Relaxed structures from a DFT study of SiMe3Cl adsorbed on hydroxylated bixbyite In2O3(111), with 3.4 bridging OH per nm²

They can include metastable forms and reference structures, such as a clean host or a free molecule. Learned potentials proposed many of the starting structures, and made any amorphous part.

A slab (C3ClH21In48O78Si), relaxed in r2SCAN+rVV10 with the first 49 atoms held:
152
Lattice="14.3236 0 0 -7.1618 12.4046 0 0 0 32" pbc="T T F"
H 4.276 0.312 5.001
H 11.913 3.546 5
H 5.291 8.563 5
H 0.086 6.326 5.257
H -1.729 9.163 5.256
H 1.632 9.319 5.257
O 4.125 0.157 5.938
O 12.12 3.493 5.937
O 5.232 8.755 5.94
O -0.043 6.332 6.211
O 1.694 9.202 6.211
O -1.659 9.272 6.21
O 3.449 5.996 6.622
O -3.696 6.417 6.621
O 0.241 12.394 6.621
O 8.838 3.029 6.812
O 5.363 3.233 6.812
O 7.277 6.14 6.812
O 10.528 0.131 6.859
O 2.008 3.218 6.858
O 8.942 9.053 6.859
In -1.904 5.331 7.169
In 3.492 8.091 7.17
In -1.595 11.385 7.169
In 3.666 1.933 7.328
In 7.031 1.986 7.265
In 10.812 2.209 7.328
In 9.084 5.096 7.264
In 5.364 5.319 7.264
In 7 8.26 7.328
In -0.003 8.269 7.389
In 1.7 5.216 7.525
In -3.497 8.32 7.525
In 1.79 11.269 7.525
In 0.347 2.245 7.673
In -5.394 10.978 7.673
In 5.04 11.583 7.672
O 1.87 0.644 7.817
O 12.826 1.298 7.816
O 6.782 10.46 7.818
O -0.257 4.351 8.133
O 3.517 10.007 8.134
O -3.268 10.448 8.133
O 5.279 0.783 8.196
O 11.002 4.181 8.196
O 5.197 7.437 8.195
O -1.653 7.294 8.305
O 1.667 7.327 8.305
O -0.021 10.185 8.306
O 7.311 2.253 9.325
O 5.44 4.944 9.328
O 8.712 5.208 9.324
O 10.551 1.844 9.524
O 3.478 2.341 9.528
O 7.445 8.216 9.521
O 1.939 4.882 9.691
O -3.907 8.281 9.69
O 1.961 11.647 9.688
O 0.291 2.021 9.848
O 5.263 11.647 9.848
O -5.555 11.134 9.852
In 2.055 0.869 10.167
In 5.411 1.286 10.204
In 12.536 1.345 10.167
In 10.499 4.048 10.204
In 5.556 7.07 10.205
In 6.887 10.183 10.167
In -0.001 4.14 10.315
In -3.573 10.327 10.323
In 3.574 10.335 10.312
In 7.155 4.135 10.364
In 8.757 1.202 10.454
In 3.813 4.216 10.466
In 1.782 6.927 10.456
In 8.9 6.985 10.45
In -2.061 7.395 10.46
In 0.269 10.491 10.454
O -0.294 6.251 10.777
O 1.9 9.021 10.772
O -1.601 9.534 10.783
O -1.935 3.385 10.947
O 5.194 9.036 10.947
O -3.266 12.38 10.948
O 6.877 0.063 11.119
O 10.833 5.927 11.124
O 3.759 6.421 11.138
O 5.596 3.041 11.38
O 8.883 3.333 11.375
O 6.986 6.031 11.372
O 12.65 0.942 12.313
O 1.652 0.977 12.313
O 7.183 10.481 12.31
O 9.012 7.488 12.448
O 9.137 0.857 12.457
O 0.264 3.948 12.495
O 3.324 4.068 12.469
O -3.859 10.189 12.519
O 3.613 10.665 12.489
O 1.478 6.988 12.813
O -1.892 7.619 12.78
O 0.386 10.237 12.754
In -0.359 6.039 12.959
In 2.105 9.095 12.957
In -1.731 9.684 12.982
In -1.695 3.057 13.108
In 5.358 9.41 13.108
In -3.67 12.34 13.102
In 7.16 12.402 13.212
In 7.338 0.017 13.304
In 3.49 6.054 13.33
In 10.643 6.348 13.315
In 8.964 2.958 13.447
In 7.273 6.286 13.441
In 10.839 0.178 13.456
In 1.891 2.928 13.466
In 5.232 3.163 13.452
In 8.747 9.292 13.455
O -2.014 5.056 13.774
O 3.779 8.143 13.777
O -1.769 11.635 13.774
O 7.055 2.123 13.902
O 8.95 5.053 13.896
O 5.463 5.234 13.896
O 10.892 2.27 14.043
O 6.906 8.296 14.043
O 3.676 1.83 14.052
O 0.03 1.938 14.405
O -5.508 11.4 14.4
O 5.465 11.461 14.403
O 2.175 4.78 14.702
O 1.942 11.896 14.689
O -4.192 8.069 14.756
H -0.108 1.946 15.358
H 5.53 11.336 15.355
H -5.396 11.498 15.352
H 2.354 4.755 15.646
H 9.748 7.751 15.58
Cl -0.625 8.881 15.62
H 1.885 12.091 15.628
H -2.932 11.55 15.956
H -3.625 9.927 16.175
H -0.202 12.167 16.559
C -3.058 10.725 16.662
Si -1.388 10.101 17.168
C -0.183 11.492 17.418
H -3.606 11.076 17.541
H 0.833 11.119 17.562
H -0.464 12.073 18.301
H -2.14 8.123 18.431
C -1.473 8.963 18.635
H -0.489 8.56 18.883
H -1.853 9.496 19.511

A slab (C3ClH21In48O78Si), relaxed in r2SCAN+rVV10 with the first 49 atoms held:
152
Lattice="14.3236 0 0 -7.1618 12.4046 0 0 0 32" pbc="T T F"
H 4.276 0.312 5.001
H 11.913 3.546 5
H 5.291 8.563 5
H 0.086 6.326 5.257
H -1.729 9.163 5.256
H 1.632 9.319 5.257
O 4.125 0.157 5.938
O 12.12 3.493 5.937
O 5.232 8.755 5.94
O -0.043 6.332 6.211
O 1.694 9.202 6.211
O -1.659 9.272 6.21
O 3.449 5.996 6.622
O -3.696 6.417 6.621
O 0.241 12.394 6.621
O 8.838 3.029 6.812
O 5.363 3.233 6.812
O 7.277 6.14 6.812
O 10.528 0.131 6.859
O 2.008 3.218 6.858
O 8.942 9.053 6.859
In -1.904 5.331 7.169
In 3.492 8.091 7.17
In -1.595 11.385 7.169
In 3.666 1.933 7.328
In 7.031 1.986 7.265
In 10.812 2.209 7.328
In 9.084 5.096 7.264
In 5.364 5.319 7.264
In 7 8.26 7.328
In -0.003 8.269 7.389
In 1.7 5.216 7.525
In -3.497 8.32 7.525
In 1.79 11.269 7.525
In 0.347 2.245 7.673
In -5.394 10.978 7.673
In 5.04 11.583 7.672
O 1.87 0.644 7.817
O 12.826 1.298 7.816
O 6.782 10.46 7.818
O -0.257 4.351 8.133
O 3.517 10.007 8.134
O -3.268 10.448 8.133
O 5.279 0.783 8.196
O 11.002 4.181 8.196
O 5.197 7.437 8.195
O -1.653 7.294 8.305
O 1.667 7.327 8.305
O -0.021 10.185 8.306
O 7.313 2.244 9.329
O 5.447 4.945 9.328
O 8.718 5.211 9.328
O 10.55 1.844 9.526
O 3.479 2.342 9.525
O 7.447 8.214 9.524
O 1.94 4.882 9.69
O -3.906 8.28 9.691
O 1.957 11.646 9.689
O 0.291 2.02 9.848
O -5.558 11.139 9.846
O 5.261 11.647 9.846
In 2.057 0.871 10.171
In 5.414 1.281 10.207
In 12.535 1.346 10.169
In 10.502 4.049 10.207
In 5.56 7.07 10.204
In 6.886 10.183 10.161
In 0 4.137 10.314
In -3.579 10.334 10.313
In 3.571 10.338 10.311
In 7.16 4.133 10.364
In 8.76 1.198 10.465
In 3.817 4.215 10.462
In 1.784 6.926 10.454
In 8.903 6.988 10.462
In -2.058 7.392 10.456
In 0.266 10.488 10.456
O -0.293 6.25 10.775
O 1.889 9.024 10.774
O -1.604 9.529 10.774
O -1.934 3.388 10.948
O 5.189 9.037 10.942
O -3.265 12.384 10.951
O 6.875 0.048 11.134
O 10.838 5.933 11.134
O 3.762 6.423 11.132
O 5.599 3.042 11.377
O 8.886 3.33 11.377
O 6.99 6.031 11.373
O 12.645 0.941 12.309
O 1.65 0.974 12.314
O 7.185 10.474 12.298
O 9.132 0.845 12.468
O 0.267 3.944 12.492
O 3.326 4.07 12.465
O 9.014 7.486 12.466
O -3.878 10.197 12.488
O 3.6 10.664 12.485
O 1.49 6.98 12.811
O -1.863 7.621 12.806
O 0.368 10.204 12.808
In -0.348 6.029 12.955
In 2.11 9.089 12.953
In -1.769 9.687 12.955
In -1.693 3.049 13.112
In 5.362 9.426 13.097
In -3.676 12.339 13.119
In 7.156 12.396 13.207
In 7.33 0.003 13.329
In 3.496 6.05 13.323
In 10.651 6.346 13.328
In 8.963 2.95 13.45
In 5.234 3.164 13.449
In 7.282 6.283 13.441
In 10.837 0.172 13.471
In 1.892 2.925 13.465
In 8.749 9.303 13.461
O -2.007 5.053 13.775
O 3.791 8.141 13.772
O -1.783 11.611 13.778
O 7.052 2.12 13.895
O 8.956 5.049 13.895
O 5.467 5.237 13.903
O 3.678 1.837 14.041
O 10.89 2.266 14.044
O 6.902 8.297 14.05
O 0.027 1.933 14.401
O -5.502 11.396 14.39
O 5.462 11.446 14.377
O 2.178 4.779 14.702
O -4.112 8.126 14.693
O 1.929 11.895 14.704
H 5.611 11.309 15.324
H -0.108 1.919 15.355
H -5.52 11.452 15.353
H 2.371 4.731 15.642
H -4.22 7.996 15.639
H 1.871 12.099 15.642
H 4.814 8.337 15.953
H 7.801 7.741 16.175
C 4.737 8.452 17.038
Cl 6.957 10.758 17.233
C 7.713 7.661 17.262
H 4.005 9.234 17.253
H 4.342 7.511 17.435
H 7.464 6.625 17.506
H 8.671 7.901 17.729
Si 6.37 8.804 17.828
C 6.249 8.899 19.681
H 5.493 9.622 19.993
H 5.968 7.923 20.087
H 7.201 9.188 20.128

A slab (C3ClH21In48O78Si), relaxed in r2SCAN+rVV10 with the first 49 atoms held:
152
Lattice="14.3236 0 0 -7.1618 12.4046 0 0 0 32" pbc="T T F"
H 4.276 0.312 5.001
H 11.913 3.546 5
H 5.291 8.563 5
H 0.086 6.326 5.257
H -1.729 9.163 5.256
H 1.632 9.319 5.257
O 4.125 0.157 5.938
O 12.12 3.493 5.937
O 5.232 8.755 5.94
O -0.043 6.332 6.211
O 1.694 9.202 6.211
O -1.659 9.272 6.21
O 3.449 5.996 6.622
O -3.696 6.417 6.621
O 0.241 12.394 6.621
O 8.838 3.029 6.812
O 5.363 3.233 6.812
O 7.277 6.14 6.812
O 10.528 0.131 6.859
O 2.008 3.218 6.858
O 8.942 9.053 6.859
In -1.904 5.331 7.169
In 3.492 8.091 7.17
In -1.595 11.385 7.169
In 3.666 1.933 7.328
In 7.031 1.986 7.265
In 10.812 2.209 7.328
In 9.084 5.096 7.264
In 5.364 5.319 7.264
In 7 8.26 7.328
In -0.003 8.269 7.389
In 1.7 5.216 7.525
In -3.497 8.32 7.525
In 1.79 11.269 7.525
In 0.347 2.245 7.673
In -5.394 10.978 7.673
In 5.04 11.583 7.672
O 1.87 0.644 7.817
O 12.826 1.298 7.816
O 6.782 10.46 7.818
O -0.257 4.351 8.133
O 3.517 10.007 8.134
O -3.268 10.448 8.133
O 5.279 0.783 8.196
O 11.002 4.181 8.196
O 5.197 7.437 8.195
O -1.653 7.294 8.305
O 1.667 7.327 8.305
O -0.021 10.185 8.306
O 7.31 2.253 9.325
O 5.44 4.944 9.328
O 8.712 5.209 9.324
O 10.551 1.844 9.524
O 3.478 2.341 9.527
O 7.445 8.216 9.521
O 1.939 4.882 9.691
O -3.906 8.282 9.69
O 1.96 11.646 9.689
O 0.291 2.021 9.848
O 5.263 11.647 9.848
O -5.555 11.134 9.852
In 2.054 0.869 10.166
In 5.411 1.286 10.203
In 12.536 1.345 10.167
In 10.499 4.048 10.204
In 5.556 7.07 10.205
In 6.887 10.183 10.167
In -0.002 4.14 10.315
In -3.573 10.327 10.323
In 3.573 10.335 10.313
In 7.155 4.136 10.364
In 8.757 1.202 10.454
In 3.813 4.217 10.466
In 1.782 6.928 10.456
In 8.9 6.986 10.451
In -2.061 7.396 10.46
In 0.268 10.491 10.455
O -0.294 6.251 10.777
O 1.898 9.022 10.773
O -1.602 9.535 10.786
O -1.935 3.385 10.947
O 5.193 9.036 10.947
O -3.266 12.38 10.947
O 6.876 0.062 11.12
O 10.832 5.927 11.125
O 3.758 6.422 11.137
O 5.596 3.041 11.38
O 8.883 3.334 11.375
O 6.985 6.031 11.372
O 12.649 0.942 12.312
O 1.651 0.979 12.312
O 7.182 10.481 12.31
O 9.012 7.489 12.449
O 9.136 0.856 12.457
O 0.263 3.948 12.494
O 3.324 4.069 12.469
O -3.86 10.191 12.52
O 3.611 10.665 12.489
O 1.478 6.988 12.813
O -1.892 7.619 12.78
O 0.384 10.236 12.761
In -0.359 6.039 12.96
In 2.104 9.095 12.958
In -1.734 9.684 12.986
In -1.695 3.057 13.108
In 5.358 9.411 13.108
In -3.671 12.342 13.101
In 7.16 12.403 13.21
In 7.337 0.017 13.305
In 3.49 6.055 13.329
In 10.643 6.348 13.316
In 8.963 2.958 13.447
In 7.273 6.287 13.441
In 10.839 0.178 13.456
In 1.89 2.929 13.466
In 5.231 3.164 13.451
In 8.746 9.293 13.457
O -2.015 5.056 13.774
O 3.778 8.143 13.778
O -1.77 11.636 13.776
O 7.054 2.123 13.902
O 8.95 5.054 13.896
O 5.462 5.235 13.896
O 10.891 2.27 14.042
O 6.906 8.297 14.044
O 3.675 1.831 14.052
O 0.03 1.939 14.405
O -5.512 11.404 14.398
O 5.465 11.461 14.402
O 2.176 4.78 14.702
O 1.942 11.899 14.691
O -4.189 8.072 14.755
H -0.108 1.946 15.358
H 5.531 11.336 15.354
H -5.407 11.51 15.35
H 2.355 4.754 15.646
H 9.763 7.754 15.585
Cl -0.68 8.869 15.645
H 1.888 12.101 15.628
H -2.951 11.55 15.94
H -3.669 9.944 16.205
H -0.22 12.154 16.52
C -3.09 10.747 16.668
Si -1.423 10.118 17.179
C -0.208 11.503 17.397
H -3.627 11.133 17.539
H 0.805 11.126 17.551
H -0.482 12.109 18.265
H -2.193 8.177 18.491
C -1.513 9.011 18.669
H -0.534 8.6 18.92
H -1.88 9.569 19.535

A slab (C3ClH21In48O78Si), relaxed in r2SCAN+rVV10 with the first 49 atoms held:
152
Lattice="14.3236 0 0 -7.1618 12.4046 0 0 0 32" pbc="T T F"
H 4.276 0.312 5.001
H 11.913 3.546 5
H 5.291 8.563 5
H 0.086 6.326 5.257
H -1.729 9.163 5.256
H 1.632 9.319 5.257
O 4.125 0.157 5.938
O 12.12 3.493 5.937
O 5.232 8.755 5.94
O -0.043 6.332 6.211
O 1.694 9.202 6.211
O -1.659 9.272 6.21
O 3.449 5.996 6.622
O -3.696 6.417 6.621
O 0.241 12.394 6.621
O 8.838 3.029 6.812
O 5.363 3.233 6.812
O 7.277 6.14 6.812
O 10.528 0.131 6.859
O 2.008 3.218 6.858
O 8.942 9.053 6.859
In -1.904 5.331 7.169
In 3.492 8.091 7.17
In -1.595 11.385 7.169
In 3.666 1.933 7.328
In 7.031 1.986 7.265
In 10.812 2.209 7.328
In 9.084 5.096 7.264
In 5.364 5.319 7.264
In 7 8.26 7.328
In -0.003 8.269 7.389
In 1.7 5.216 7.525
In -3.497 8.32 7.525
In 1.79 11.269 7.525
In 0.347 2.245 7.673
In -5.394 10.978 7.673
In 5.04 11.583 7.672
O 1.87 0.644 7.817
O 12.826 1.298 7.816
O 6.782 10.46 7.818
O -0.257 4.351 8.133
O 3.517 10.007 8.134
O -3.268 10.448 8.133
O 5.279 0.783 8.196
O 11.002 4.181 8.196
O 5.197 7.437 8.195
O -1.653 7.294 8.305
O 1.667 7.327 8.305
O -0.021 10.185 8.306
O 7.314 2.245 9.329
O 5.447 4.946 9.328
O 8.719 5.212 9.328
O 10.549 1.845 9.523
O 3.481 2.343 9.525
O 7.447 8.216 9.525
O 1.942 4.883 9.689
O -3.906 8.279 9.691
O 1.959 11.644 9.691
O 0.291 2.022 9.846
O -5.559 11.138 9.848
O 5.261 11.645 9.846
In 2.058 0.872 10.167
In 5.416 1.281 10.207
In 12.535 1.346 10.16
In 10.502 4.051 10.205
In 5.561 7.072 10.207
In 6.885 10.184 10.17
In 0.002 4.14 10.311
In -3.581 10.332 10.314
In 3.574 10.334 10.314
In 7.159 4.135 10.364
In 8.76 1.197 10.462
In 3.817 4.216 10.464
In 1.785 6.926 10.455
In 8.901 6.988 10.463
In -2.058 7.392 10.455
In 0.267 10.488 10.457
O -0.294 6.253 10.774
O 1.889 9.025 10.775
O -1.604 9.528 10.777
O -1.933 3.389 10.942
O -3.262 12.381 10.947
O 5.192 9.036 10.951
O 6.879 0.048 11.135
O 10.842 5.931 11.134
O 3.762 6.423 11.133
O 5.6 3.04 11.376
O 8.887 3.332 11.375
O 6.994 6.032 11.376
O 12.637 0.944 12.297
O 1.655 0.978 12.305
O 7.179 10.483 12.312
O 9.137 0.852 12.466
O 0.27 3.952 12.485
O 3.325 4.069 12.466
O 9.022 7.486 12.466
O -3.881 10.197 12.493
O 3.604 10.66 12.489
O 1.488 6.978 12.808
O -1.864 7.62 12.813
O 0.37 10.205 12.81
In -0.349 6.029 12.954
In 2.109 9.086 12.954
In -1.767 9.688 12.956
In -1.683 3.045 13.097
In 5.36 9.414 13.12
In -3.676 12.342 13.112
In 14.318 0.005 13.202
In 7.332 0.005 13.329
In 3.498 6.05 13.328
In 10.651 6.347 13.326
In 8.962 2.952 13.444
In 5.234 3.163 13.449
In 7.282 6.286 13.449
In 10.841 0.172 13.46
In 1.891 2.929 13.468
In 8.748 9.299 13.466
O -2.008 5.046 13.78
O 3.783 8.138 13.777
O -1.783 11.613 13.775
O 7.055 2.12 13.895
O 8.961 5.047 13.901
O 5.47 5.232 13.894
O 3.678 1.836 14.042
O 6.912 8.297 14.042
O 10.896 2.273 14.053
O 0.025 1.946 14.371
O -5.505 11.412 14.4
O 5.457 11.468 14.387
O 2.175 4.78 14.706
O -4.115 8.125 14.704
O 1.93 11.915 14.703
H -0.128 1.855 15.322
H 5.533 11.458 15.349
H -5.456 11.538 15.354
H 2.398 4.721 15.639
H -4.258 7.979 15.643
H 1.872 12.106 15.644
H -1.917 3.935 15.996
H 10.342 1.806 16.252
C -1.658 3.893 17.057
H -0.579 4.022 17.161
Cl 13.364 0.769 17.258
C 10.369 1.85 17.346
H -2.138 4.754 17.533
H 9.639 2.598 17.669
H 10.078 0.886 17.767
Si 12.072 2.341 17.877
C 12.275 2.404 19.723
H -1.018 2.632 19.999
H 11.632 3.181 20.145
H 12.002 1.454 20.185

A slab (C3ClH21In48O78Si), relaxed in r2SCAN+rVV10 with the first 49 atoms held:
152
Lattice="14.3236 0 0 -7.1618 12.4046 0 0 0 32" pbc="T T F"
H 4.276 0.312 5.001
H 11.913 3.546 5
H 5.291 8.563 5
H 0.086 6.326 5.257
H -1.729 9.163 5.256
H 1.632 9.319 5.257
O 4.125 0.157 5.938
O 12.12 3.493 5.937
O 5.232 8.755 5.94
O -0.043 6.332 6.211
O 1.694 9.202 6.211
O -1.659 9.272 6.21
O 3.449 5.996 6.622
O -3.696 6.417 6.621
O 0.241 12.394 6.621
O 8.838 3.029 6.812
O 5.363 3.233 6.812
O 7.277 6.14 6.812
O 10.528 0.131 6.859
O 2.008 3.218 6.858
O 8.942 9.053 6.859
In -1.904 5.331 7.169
In 3.492 8.091 7.17
In -1.595 11.385 7.169
In 3.666 1.933 7.328
In 7.031 1.986 7.265
In 10.812 2.209 7.328
In 9.084 5.096 7.264
In 5.364 5.319 7.264
In 7 8.26 7.328
In -0.003 8.269 7.389
In 1.7 5.216 7.525
In -3.497 8.32 7.525
In 1.79 11.269 7.525
In 0.347 2.245 7.673
In -5.394 10.978 7.673
In 5.04 11.583 7.672
O 1.87 0.644 7.817
O 12.826 1.298 7.816
O 6.782 10.46 7.818
O -0.257 4.351 8.133
O 3.517 10.007 8.134
O -3.268 10.448 8.133
O 5.279 0.783 8.196
O 11.002 4.181 8.196
O 5.197 7.437 8.195
O -1.653 7.294 8.305
O 1.667 7.327 8.305
O -0.021 10.185 8.306
O 7.279 2.26 9.34
O 5.415 4.943 9.343
O 8.708 5.205 9.324
O 10.527 1.837 9.516
O 7.462 8.211 9.515
O 3.472 2.361 9.559
O 1.952 4.888 9.709
O -3.888 8.275 9.689
O 1.944 11.65 9.686
O 0.287 2.013 9.835
O -5.554 11.132 9.841
O 5.263 11.646 9.834
In 6.89 10.184 10.143
In 2.05 0.866 10.158
In 5.394 1.3 10.209
In 12.526 1.343 10.154
In 10.485 4.042 10.204
In 5.58 7.072 10.194
In -0.018 4.141 10.297
In -3.571 10.323 10.309
In 3.569 10.342 10.298
In 7.135 4.144 10.369
In 8.923 6.985 10.449
In 8.739 1.202 10.462
In 1.777 6.931 10.466
In -2.029 7.377 10.473
In 0.257 10.494 10.455
In 3.794 4.228 10.557
O -0.268 6.245 10.821
O 1.889 9.027 10.774
O -1.601 9.518 10.783
O 12.368 3.371 10.925
O 5.199 9.041 10.92
O -3.268 12.377 10.939
O 6.856 0.061 11.128
O 10.849 5.929 11.111
O 3.782 6.427 11.138
O 5.532 3.073 11.409
O 8.859 3.332 11.375
O 7.006 6.043 11.372
O 12.635 0.916 12.285
O 1.647 0.954 12.298
O 7.207 10.476 12.283
O 0.268 3.879 12.404
O 3.608 10.7 12.441
O 9.108 0.853 12.466
O 9.061 7.482 12.456
O -3.87 10.186 12.483
O 3.292 4.19 12.676
O 1.542 6.998 12.845
O -1.809 7.595 12.833
O 0.359 10.22 12.787
In -0.269 5.961 13.049
In 2.111 9.145 12.952
In -1.764 9.661 12.968
In -1.695 3.024 13.088
In 5.402 9.459 13.066
In -3.672 12.323 13.098
In 7.148 12.38 13.193
In 7.317 0 13.325
In 3.571 6.2 13.303
In -3.62 6.334 13.313
In 10.828 0.176 13.444
In 1.83 2.868 13.449
In 8.967 2.947 13.449
In 7.382 6.299 13.429
In 5.24 3.159 13.494
In 8.776 9.29 13.468
O -2.008 5.013 13.722
O 3.831 8.253 13.733
O -1.79 11.598 13.779
O 7.05 2.112 13.903
O 9.019 5.038 13.887
O 5.616 5.219 13.917
O 3.655 1.834 14.006
O 10.889 2.246 14.032
O 6.933 8.301 14.023
O -0.03 1.853 14.354
O -5.493 11.393 14.391
O 5.46 11.419 14.378
O -4.088 8.12 14.686
O 1.938 11.842 14.67
Cl 1.081 4.663 15.212
H -0.113 1.985 15.304
H 4.799 5.672 15.275
H 5.539 11.283 15.329
H -5.423 11.515 15.344
O 3.879 5.968 15.544
H -4.149 8.009 15.638
H 1.884 11.974 15.621
H 1.456 7.563 15.725
H 2.467 9.022 15.88
H 5.522 8.426 16.151
C 2.142 8.106 16.381
Si 3.602 7.022 16.814
C 5.145 8.029 17.098
H 1.584 8.387 17.278
H 5.942 7.424 17.539
H 4.949 8.861 17.781
H 2.295 5.394 18.115
C 3.195 5.983 18.304
H 4.007 5.29 18.534
H 3.021 6.601 19.188

A slab (C3ClH21In48O78Si), relaxed in r2SCAN+rVV10 with the first 49 atoms held:
152
Lattice="14.3236 0 0 -7.1618 12.4046 0 0 0 32" pbc="T T F"
H 4.276 0.312 5.001
H 11.913 3.546 5
H 5.291 8.563 5
H 0.086 6.326 5.257
H -1.729 9.163 5.256
H 1.632 9.319 5.257
O 4.125 0.157 5.938
O 12.12 3.493 5.937
O 5.232 8.755 5.94
O -0.043 6.332 6.211
O 1.694 9.202 6.211
O -1.659 9.272 6.21
O 3.449 5.996 6.622
O -3.696 6.417 6.621
O 0.241 12.394 6.621
O 8.838 3.029 6.812
O 5.363 3.233 6.812
O 7.277 6.14 6.812
O 10.528 0.131 6.859
O 2.008 3.218 6.858
O 8.942 9.053 6.859
In -1.904 5.331 7.169
In 3.492 8.091 7.17
In -1.595 11.385 7.169
In 3.666 1.933 7.328
In 7.031 1.986 7.265
In 10.812 2.209 7.328
In 9.084 5.096 7.264
In 5.364 5.319 7.264
In 7 8.26 7.328
In -0.003 8.269 7.389
In 1.7 5.216 7.525
In -3.497 8.32 7.525
In 1.79 11.269 7.525
In 0.347 2.245 7.673
In -5.394 10.978 7.673
In 5.04 11.583 7.672
O 1.87 0.644 7.817
O 12.826 1.298 7.816
O 6.782 10.46 7.818
O -0.257 4.351 8.133
O 3.517 10.007 8.134
O -3.268 10.448 8.133
O 5.279 0.783 8.196
O 11.002 4.181 8.196
O 5.197 7.437 8.195
O -1.653 7.294 8.305
O 1.667 7.327 8.305
O -0.021 10.185 8.306
O 7.276 2.265 9.339
O 8.698 5.196 9.329
O 5.403 4.951 9.361
O 10.531 1.839 9.519
O 7.455 8.197 9.519
O 3.477 2.372 9.575
O 1.963 4.899 9.719
O -3.894 8.271 9.68
O 1.94 11.657 9.675
O 0.293 2.015 9.831
O -5.557 11.131 9.839
O 5.271 11.648 9.829
In 6.89 10.176 10.141
In 2.054 0.867 10.157
In 5.392 1.301 10.207
In 12.533 1.343 10.151
In 10.487 4.031 10.207
In 5.56 7.062 10.211
In -0.009 4.143 10.293
In -3.576 10.319 10.301
In 3.572 10.346 10.284
In 7.13 4.141 10.382
In 8.924 6.979 10.437
In 0.249 10.495 10.443
In 8.738 1.201 10.465
In 1.771 6.955 10.468
In -2.031 7.374 10.462
In 3.794 4.239 10.601
O -0.27 6.245 10.812
O 1.89 9.048 10.775
O -1.61 9.511 10.772
O -1.946 3.37 10.927
O 5.199 9.035 10.909
O -3.268 12.371 10.935
O 6.857 0.064 11.118
O 10.856 5.92 11.095
O 3.757 6.433 11.201
O 5.541 3.058 11.43
O 8.857 3.32 11.381
O 6.981 6.027 11.409
O 12.661 0.919 12.28
O 1.652 0.953 12.295
O 7.207 10.467 12.283
O 0.303 3.882 12.393
O 9.091 7.481 12.436
O 3.645 10.728 12.396
O 9.124 0.832 12.467
O -3.882 10.175 12.469
O 3.374 4.2 12.743
O 0.323 10.226 12.749
O 1.458 7.083 12.84
O -1.822 7.589 12.824
In -0.284 5.962 13.041
In 2.11 9.251 12.97
In -1.784 9.651 12.958
In -1.676 3.012 13.087
In 5.399 9.441 13.056
In -3.686 12.297 13.093
In 7.158 12.375 13.195
In -3.59 6.323 13.302
In 0.162 12.368 13.309
In 10.854 0.168 13.433
In 1.855 2.874 13.449
In 3.348 6.253 13.372
In 7.487 6.296 13.434
In 8.978 2.923 13.456
In 5.263 3.032 13.516
In 8.77 9.284 13.459
O -1.99 4.994 13.721
O 3.784 8.312 13.725
O -1.803 11.582 13.773
O 7.085 2.023 13.914
O 9.104 5.015 13.862
O 3.641 1.793 14.023
O 10.906 2.225 14.033
O 6.936 8.267 13.987
O 6.038 4.904 14.123
O -0.006 1.862 14.354
O -5.492 11.38 14.389
O 5.475 11.412 14.373
O 1.981 11.673 14.59
O -4.109 8.107 14.677
H 5.358 5.311 14.758
Cl 1.105 4.721 15.165
H -0.101 1.986 15.305
O 4.052 5.869 15.28
H 5.543 11.277 15.324
H -5.417 11.505 15.341
H -4.145 8.02 15.634
H 1.934 11.649 15.551
H 2.747 8.813 16.02
H 1.564 7.49 16.122
H 5.741 8.239 16.238
C 2.446 7.933 16.594
Si 3.857 6.694 16.682
C 5.44 7.611 17.082
H 6.259 6.91 17.27
H 2.153 8.257 17.596
H 2.551 4.954 17.861
C 3.501 5.461 18.041
H 5.331 8.236 17.972
H 4.283 4.699 18.083
H 3.452 5.943 19.02
